Relaxed structures from a DFT study of the aqueous cleavage of the Si-N bond of Si(NH2)3-N(SiH3)2 (a cluster model of silicon nitride) by NH3; 3 further explicit waters

They can include metastable forms and fragments. Learned potentials proposed many of the starting structures.

The reactants' complex (21 H, 5 N, 3 O and 3 Si atoms, singlet), relaxed in B3LYP-D4 in a continuum of water:
32
pbc="F F F"
N 1.072 0.447 -0.015
Si -0.209 -0.548 0.604
N -1.611 0.043 -0.213
N -0.227 -2.234 0.317
N -0.136 -0.352 2.333
Si 0.306 1.198 2.999
Si -0.671 -1.669 3.345
N 1.33 -1.576 -3.063
O -0.318 2.645 -3.12
O 0.468 3.175 -0.454
O -1.001 -0.052 -3.024
H 1.214 0.389 -1.025
H 1.982 0.356 0.437
H -2.489 -0.446 -0.04
H -1.778 1.048 -0.171
H 0.505 -2.837 0.686
H -0.555 -2.583 -0.581
H -0.055 1.234 4.436
H -0.414 2.29 2.297
H 1.763 1.461 2.877
H -2.05 -2.103 3.006
H 0.225 -2.848 3.245
H -0.661 -1.204 4.753
H 1.289 -2.267 -2.31
H 2.178 -1.026 -2.907
H 1.475 -2.096 -3.932
H -0.076 2.855 -2.192
H -0.546 1.684 -3.106
H 0.673 2.24 -0.188
H -0.251 3.445 0.136
H -1.269 -0.074 -2.073
H -0.162 -0.596 -3.058

The products' complex (21 H, 5 N, 3 O and 3 Si atoms, singlet), relaxed in B3LYP-D4 in a continuum of water:
32
pbc="F F F"
N -0.438 1.358 1.886
Si -1.125 0.575 0.498
N -2.49 -0.29 1.704
N 0.182 1.596 -0.669
N 2.188 -0.913 0.339
Si 3.112 -1.302 -1.058
Si 2.707 -0.543 1.936
N -2.436 1.366 -0.38
O -0.6 -0.848 -0.036
O -2.792 -0.042 -2.824
O -0.313 -1.321 -2.538
H -0.602 1.014 2.828
H 0.452 1.846 1.842
H -3.048 0.352 2.276
H -3.148 -0.85 1.155
H 0.169 2.615 -0.565
H 0.014 1.395 -1.659
H 2.735 -2.621 -1.632
H 4.548 -1.344 -0.676
H 2.955 -0.298 -2.146
H 2.772 0.917 2.226
H 4.075 -1.086 2.143
H 1.787 -1.147 2.934
H -2.714 0.448 -1.963
H 1.138 1.286 -0.475
H -3.35 1.403 0.069
H -2.243 2.294 -0.756
H 1.146 -0.926 0.208
H -0.41 -1.146 -1.529
H -1.957 -0.561 -2.855
H -0.279 -2.284 -2.629
H -2.032 -0.942 2.347

An intermediate (21 H, 5 N, 3 O and 3 Si atoms, singlet), relaxed in B3LYP-D4 in a continuum of water:
32
pbc="F F F"
N 2.402 1.083 0.89
Si 0.712 -0.052 0.87
N 1.457 -1.043 2.066
N -0.879 -1.304 0.943
N 1.047 -0.543 -0.806
Si 0.387 0.423 -2.077
Si 2.03 -1.942 -1.057
N -3.773 -0.597 -0.877
O -0.219 1.237 1.038
O 0.346 3.693 0.401
O -2.869 1.396 0.97
H 2.337 1.82 0.184
H 3.265 0.565 0.698
H 2.532 1.56 1.787
H 0.994 -1.821 2.525
H -1.353 -1.269 1.85
H -0.656 -2.287 0.759
H -1.098 0.461 -2.046
H 0.863 1.831 -2.01
H 0.804 -0.137 -3.388
H 3.395 -1.781 -0.488
H 2.169 -2.19 -2.515
H 1.436 -3.158 -0.44
H -3.947 -1.546 -0.537
H -1.577 -1.025 0.249
H -4.666 -0.252 -1.236
H -3.152 -0.686 -1.686
H -3.172 0.693 0.343
H 0.147 2.727 0.641
H 0.56 3.667 -0.543
H -1.871 1.31 0.993
H 2.351 -0.835 2.498

An intermediate (21 H, 5 N, 3 O and 3 Si atoms, singlet), relaxed in B3LYP-D4 in a continuum of water:
32
pbc="F F F"
N -1.565 0.093 0.479
Si 0.149 -0.039 0.181
N 0.939 -0.191 -1.368
N 0.428 1.746 0.277
N 1.093 -0.656 1.561
Si 2.745 -1.076 1.289
Si 0.326 -0.718 3.107
N -0.388 -2.14 -0.209
O -0.777 0.984 -3.358
O -0.888 3.174 -1.643
O -2.989 -0.133 -2.017
H -1.904 0.977 0.854
H -2.085 -0.677 0.894
H 1.63 0.521 -1.602
H 1.249 -1.092 -1.723
H 0.145 2.146 1.173
H 1.407 2.012 0.155
H 3.383 -1.448 2.577
H 2.882 -2.228 0.357
H 3.515 0.052 0.697
H 1.314 -1.118 4.138
H -0.247 0.599 3.493
H -0.793 -1.7 3.136
H 0.436 -2.723 -0.375
H -0.999 -2.251 -1.023
H -0.876 -2.562 0.585
H -0.871 1.843 -2.882
H -0.193 0.475 -2.741
H -1.793 3.307 -1.323
H -0.423 2.647 -0.907
H -2.532 -0.05 -1.144
H -2.317 0.226 -2.637

An intermediate (21 H, 5 N, 3 O and 3 Si atoms, singlet), relaxed in B3LYP-D4 in a continuum of water:
32
pbc="F F F"
N -0.642 0.847 1.107
Si 0.402 0.04 -0.048
N 2.145 0.191 0.074
N 0.521 2.024 -0.936
N 0.29 -1.615 0.715
Si -0.686 -2.783 -0.099
Si 1.112 -1.989 2.181
N -1.716 1.132 -3.183
O -0.286 -0.45 -1.474
O -3.269 0.556 0.113
O 2.796 1.623 2.429
H -0.758 0.378 2.003
H -0.546 1.848 1.27
H 2.551 1.082 1.631
H 2.665 -0.686 0.077
H 0.983 2 -1.849
H 1.044 2.688 -0.359
H -2.09 -2.346 -0.325
H -0.767 -3.992 0.773
H -0.141 -3.266 -1.396
H 1.069 -0.838 3.124
H 2.554 -2.315 1.984
H 0.496 -3.157 2.861
H -2.188 1.924 -2.74
H -0.402 2.435 -1.09
H -1.173 1.514 -3.961
H -2.451 0.554 -3.598
H -0.783 0.179 -2.079
H 2.255 1.25 3.141
H -3.284 -0.336 -0.264
H -2.336 0.662 0.448
H 2.635 0.848 -0.53

An intermediate (21 H, 5 N, 3 O and 3 Si atoms, singlet), relaxed in B3LYP-D4 in a continuum of water:
32
pbc="F F F"
N -0.284 1.283 0.927
Si 0.117 0.023 -0.334
N -1.012 -1.187 0.455
N 1.183 1.442 -1.343
N 1.732 -0.572 0.377
Si 2.423 -1.96 -0.373
Si 2.46 0.193 1.724
N -1.436 0.829 -1.456
O 0.383 -0.989 -1.756
O -3.624 -0.837 0.025
O -3.027 1.661 1.28
H -0.145 0.974 1.889
H 0.169 2.193 0.847
H -2.629 -1.051 0.195
H -0.733 -2.15 0.257
H 0.67 2.281 -1.63
H 1.575 1.031 -2.193
H 1.52 -3.14 -0.46
H 3.56 -2.421 0.485
H 3.036 -1.743 -1.712
H 2.715 1.645 1.491
H 3.78 -0.421 2.033
H 1.656 0.114 2.979
H -2.288 0.273 -1.349
H 1.974 1.765 -0.782
H -1.684 1.782 -1.18
H -1.222 0.843 -2.456
H -0.333 -1.613 -1.932
H -3.39 0.832 0.903
H -4.123 -1.536 0.472
H -2.038 1.561 1.14
H -0.982 -1.107 1.473
